Relaxed crystal structures

Ba2AlH7 (C2/c), relaxed in r2SCAN:
{"group": "I2/a", "cell": {"a": 13.153, "b": 10.225, "c": 8.534, "beta": 101.29}, "sites": [["Ba", "8f", 0.3435, 0.5854, 0.3249], ["Ba", "8f", 0.1064, 0.3252, 0.0846], ["Al", "8f", 0.9257, 0.1058, 0.2252], ["H", "8f", -0.0015, 0.1058, 0.0772], ["H", "8f", 0.8518, 0.971, 0.1303], ["H", "8f", 0.0151, 1.0035, 0.3413], ["H", "8f", 0.8509, 0.0978, 0.3732], ["H", "8f", 0.9912, 0.2449, 0.3069], ["H", "8f", 0.8319, 0.2062, 0.1152], ["H", "8f", 0.6928, 0.8535, 0.3182]]}

NaBaAlH6 (F-43m), relaxed in r2SCAN:
{"group": "F-43m", "cell": {"a": 7.894}, "sites": [["Al", "4a", 0, 0, 0], ["Na", "4b", 0.5, 0.5, 0.5], ["Ba", "4c", 0.25, 0.25, 0.25], ["H", "24f", 0.221, 0, 0]]}
